Relaxed structures: CuPd(110) on Ga2O3(010) (β-gallia structure)

The metal film is strained to fit the substrate, and the learned potential PET-MAD placed it. DFT then relaxed the substrate's upper half and the film's two nearest planes, with the rest of the film rigid.

The strained film alone (24 Cu and 24 Pd atoms), relaxed in r2SCAN+rVV10:
48
Lattice="-1.3679 5.6304 0 -12.2022 0 0 0 0 27.297" pbc="T T F"
Cu -10.275 0.32 15.293
Pd -4.306 0.435 15.284
Pd -12.447 1.439 15.303
Cu -6.484 1.557 15.346
Cu -2.591 2.209 15.321
Pd -8.837 2.305 15.287
Pd -4.77 3.329 15.287
Cu -11.014 3.424 15.318
Cu -7.123 4.077 15.346
Pd -1.157 4.193 15.303
Pd -9.3 5.198 15.284
Cu -3.33 5.313 15.299
Pd -6.119 0.002 17.437
Cu -0.017 0.001 17.438
Cu -8.38 0.941 17.426
Pd -10.642 1.883 17.443
Cu -4.54 1.876 17.419
Cu -0.701 2.818 17.438
Cu -9.064 3.757 17.419
Pd -2.964 3.752 17.442
Cu -5.225 4.695 17.426
Pd -2.278 0.938 17.5
Pd -6.802 2.817 17.524
Pd -11.325 4.697 17.497
Cu -10.299 0.471 19.621
Pd -4.198 0.471 19.621
Cu -6.459 1.409 19.621
Pd -0.358 1.409 19.621
Pd -8.721 2.348 19.621
Cu -2.62 2.348 19.621
Cu -10.983 3.286 19.621
Pd -4.882 3.286 19.621
Cu -7.143 4.224 19.621
Pd -1.042 4.224 19.621
Pd -9.405 5.163 19.621
Cu -3.304 5.163 19.621
Pd -6.117 0.002 21.718
Cu -0.016 0.002 21.718
Cu -8.379 0.94 21.718
Pd -2.278 0.94 21.718
Pd -10.641 1.878 21.718
Cu -4.54 1.878 21.718
Pd -6.801 2.817 21.718
Cu -0.7 2.817 21.718
Cu -9.063 3.755 21.718
Pd -2.962 3.755 21.718
Pd -11.325 4.694 21.718
Cu -5.224 4.694 21.718

The substrate's slab alone (24 Ga and 36 O atoms), relaxed in r2SCAN+rVV10:
60
Lattice="-1.3679 5.6304 0 -12.2022 0 0 0 0 27.297" pbc="T T F"
O -3.879 0.575 5.5
O -0.398 1.412 5.524
O -13.172 4.216 5.524
O -9.691 5.052 5.501
O -8.747 2.581 5.566
O -4.823 3.044 5.566
Ga -2.08 0.945 5.849
Ga -7.867 1.117 5.842
Ga -5.7 4.509 5.843
Ga -11.49 4.684 5.85
Ga -11.604 1.645 7.02
Ga -1.965 3.984 7.02
O -6.508 1.296 7.074
Ga -4.653 1.963 7.068
Ga -8.916 3.665 7.067
O -7.061 4.332 7.073
O -10.246 0.399 7.186
O -2.647 2.23 7.177
O -10.922 3.399 7.177
O -3.324 5.229 7.186
O -4.141 0.622 8.649
Ga -2.152 0.874 8.649
Ga -7.489 1.15 8.649
O -12.513 1.46 8.649
O -8.727 2.498 8.649
O -4.843 3.133 8.649
O -1.057 4.171 8.649
Ga -6.082 4.481 8.649
Ga -11.418 4.756 8.649
O -9.429 5.008 8.649
Ga -11.514 1.659 10.142
Ga -4.63 1.939 10.11
Ga -8.941 3.692 10.109
Ga -2.055 3.969 10.142
O -10.326 0.269 10.191
O -6.466 1.36 10.161
O -2.642 2.198 10.19
O -10.929 3.432 10.19
O -7.104 4.27 10.161
O -3.245 5.36 10.191
O -4.137 0.576 11.61
O -8.741 2.419 11.593
O -4.829 3.21 11.594
O -9.433 5.053 11.609
O -12.474 1.526 11.739
O -1.097 4.102 11.741
Ga -2.127 0.873 11.775
Ga -7.39 1.171 11.786
Ga -6.181 4.458 11.786
Ga -11.444 4.754 11.776
Ga -4.712 1.861 12.923
Ga -8.859 3.767 12.923
Ga -11.105 1.698 12.95
Ga -2.467 3.93 12.951
O -10.228 0.24 13.257
O -6.391 1.404 13.276
O -2.911 2.227 13.282
O -10.661 3.402 13.281
O -7.181 4.226 13.276
O -3.342 5.389 13.257

The strained film alone (24 Cu and 24 Pd atoms), relaxed in r2SCAN+rVV10:
48
Lattice="-1.3679 5.6304 0 -12.2022 0 0 0 0 27.297" pbc="T T F"
Cu -11.502 0.301 15.307
Pd -5.401 0.301 15.303
Cu -7.663 1.239 15.307
Pd -1.561 1.239 15.303
Pd -9.924 2.177 15.303
Cu -3.823 2.177 15.307
Cu -12.186 3.116 15.307
Pd -6.085 3.116 15.303
Cu -8.347 4.054 15.307
Pd -2.245 4.054 15.303
Pd -10.608 4.993 15.303
Cu -4.507 4.993 15.307
Cu -9.581 0.77 17.437
Cu -5.741 1.709 17.437
Cu -1.902 2.647 17.437
Cu -10.265 3.586 17.437
Cu -6.425 4.524 17.437
Cu -2.586 5.462 17.437
Pd -3.48 0.77 17.456
Pd -11.842 1.709 17.456
Pd -8.003 2.647 17.456
Pd -4.164 3.586 17.456
Pd -12.526 4.524 17.456
Pd -8.687 5.462 17.456
Cu -11.5 0.302 19.617
Pd -5.399 0.302 19.617
Cu -7.661 1.24 19.617
Pd -1.56 1.24 19.617
Pd -9.922 2.179 19.617
Cu -3.821 2.179 19.617
Cu -12.184 3.117 19.617
Pd -6.083 3.117 19.617
Cu -8.345 4.056 19.617
Pd -2.244 4.056 19.617
Pd -10.606 4.994 19.617
Cu -4.505 4.994 19.617
Cu -9.58 0.771 21.714
Pd -3.479 0.771 21.714
Pd -11.842 1.71 21.714
Cu -5.741 1.71 21.714
Pd -8.003 2.648 21.714
Cu -1.902 2.648 21.714
Cu -10.264 3.586 21.714
Pd -4.163 3.586 21.714
Pd -12.526 4.525 21.714
Cu -6.425 4.525 21.714
Pd -8.687 5.463 21.714
Cu -2.586 5.463 21.714
